Relaxed crystal structures

HgTe2 (P3221), relaxed in r2SCAN+rVV10:
{"group": "P3_221", "cell": {"a": 4.585, "c": 16.022}, "sites": [["Hg", "3a", 1.0235, 0, "2/3"], ["Te", "6c", 0.772, 0.4444, 0.7679]]}

HgTe4 (P3121), relaxed in r2SCAN+rVV10:
{"group": "P3_121", "cell": {"a": 4.519, "c": 27.809}, "sites": [["Hg", "3a", 0.6853, 0, "1/3"], ["Te", "6c", 0.4324, 0.4465, 0.3936], ["Te", "6c", 0.9399, 0.6645, 0.4658]]}

HgTe7 (P3121), relaxed in r2SCAN+rVV10:
{"group": "P3_121", "cell": {"a": 4.508, "c": 45.658}, "sites": [["Hg", "3a", 0.6834, 0, "1/3"], ["Te", "6c", 0.4283, 0.4447, 0.3701], ["Te", "6c", 0.9317, 0.6543, 0.4144], ["Te", "6c", 0.6487, 0.9091, 0.4569], ["Te", "3b", 0.6194, 0, "5/6"]]}

HgTe9 (C2), relaxed in r2SCAN+rVV10:
{"group": "C2", "cell": {"a": 7.891, "b": 4.435, "c": 19.391, "beta": 97.85}, "sites": [["Hg", "2a", 0, 0, 0], ["Te", "4c", 0.7566, 0.0196, 0.0881], ["Te", "4c", 0.8983, 0.4264, 0.1934], ["Te", "4c", 0.0601, 0.0094, 0.2948], ["Te", "4c", 0.8339, 0.0046, 0.3973], ["Te", "2b", 0, 0.4078, 0.5]]}

HgTe6 (C2), relaxed in r2SCAN+rVV10:
{"group": "C2", "cell": {"a": 7.959, "b": 4.422, "c": 13.53, "beta": 101.33}, "sites": [["Hg", "2a", 0, 0, 0], ["Te", "4c", 0.7723, 0.0192, 0.1276], ["Te", "4c", 0.9289, 0.4293, 0.2795], ["Te", "4c", 0.1044, 0.0109, 0.4261]]}

HgTe6 (C2/c), relaxed in r2SCAN+rVV10:
{"group": "C2/c", "cell": {"a": 8.096, "b": 4.257, "c": 27.17, "beta": 100.18}, "sites": [["Hg", "4a", 0, 0, 0], ["Te", "8f", 0.7813, -0.0081, 0.0658], ["Te", "8f", 0.9332, 0.4754, 0.1404], ["Te", "8f", 0.1013, -0.01, 0.2126]]}

HgTe5 (P3221), relaxed in r2SCAN+rVV10:
{"group": "P3_221", "cell": {"a": 4.527, "c": 33.76}, "sites": [["Hg", "3a", 0.0429, 0, "2/3"], ["Te", "6c", 0.79, 0.4449, 0.716], ["Te", "6c", 0.2876, 0.6494, 0.776], ["Te", "3b", 0.8957, 0, "1/6"]]}

HgTe3 (C2), relaxed in r2SCAN+rVV10:
{"group": "C2", "cell": {"a": 8.071, "b": 4.296, "c": 7.901, "beta": 109.35}, "sites": [["Hg", "2a", 0, 0, 0], ["Te", "4c", 0.8152, 0.0069, 0.2343], ["Te", "2b", 0, 0.4763, 0.5]]}

HgTe6 (C2), relaxed in r2SCAN:
{"group": "C2", "cell": {"a": 8.179, "b": 4.521, "c": 13.532, "beta": 101.1}, "sites": [["Hg", "2a", 0, 0, 0], ["Te", "4c", 0.7801, 0.0148, 0.1278], ["Te", "4c", 0.9318, 0.4064, 0.28], ["Te", "4c", 0.1011, 0.0055, 0.4264]]}

HgTe6 (C2), relaxed in r2SCAN+rVV10:
{"group": "C2", "cell": {"a": 7.786, "b": 4.524, "c": 26.708, "beta": 95.89}, "sites": [["Hg", "4c", 0.8635, 0.3835, 0.0658], ["Te", "2a", 0, 0.0089, 0], ["Te", "4c", 0.7593, 0.8076, 0.1288], ["Te", "4c", 0.0397, 0.8505, 0.2046], ["Te", "4c", 0.9236, 0.4559, 0.2778], ["Te", "4c", 0.8152, 0.8494, 0.3518], ["Te", "4c", 0.1059, 0.8499, 0.4259], ["Te", "2b", 0, 0.4542, 0.5]]}

HgTe6 (C2), relaxed in r2SCAN+rVV10:
{"group": "C2", "cell": {"a": 7.784, "b": 4.53, "c": 39.898, "beta": 90.29}, "sites": [["Hg", "2a", 0, 0, 0], ["Hg", "4c", 0.8377, 0.4903, 0.0875], ["Te", "4c", 0.7336, 0.0637, 0.0435], ["Te", "4c", 0.9887, 0.8926, 0.1291], ["Te", "4c", 0.1385, 0.538, 0.1798], ["Te", "4c", 0.87, 0.5553, 0.2284], ["Te", "4c", 0.9994, 0.954, 0.2776], ["Te", "4c", 0.132, 0.5604, 0.3271], ["Te", "4c", 0.868, 0.5622, 0.3764], ["Te", "4c", -0.0002, 0.9573, 0.4259], ["Te", "4c", 0.132, 0.5626, 0.4753]]}
